Relaxed crystal structures

SrNiF6 (R-3m), relaxed in r2SCAN+rVV10:
{"group": "R-3m", "cell": {"a": 7.05, "c": 6.596}, "sites": [["Sr", "3a", 0, 0, 0], ["Ni", "3b", 0, 0, 0.5], ["F", "18h", 0.1157, 0.8843, 0.6619]]}

RbAsF6 (R-3m), relaxed in r2SCAN+rVV10:
{"group": "R-3m", "cell": {"a": 7.453, "c": 7.342}, "sites": [["Rb", "3a", 0, 0, 0], ["As", "3b", 0, 0, 0.5], ["F", "18h", 0.1094, 0.8906, 0.6383]]}

SrHfF6 (R-3m), relaxed in r2SCAN+rVV10:
{"group": "R-3m", "cell": {"a": 7.233, "c": 7.315}, "sites": [["Sr", "3a", 0, 0, 0], ["Hf", "3b", 0, 0, 0.5], ["F", "18h", 0.1245, 0.8755, 0.6699]]}
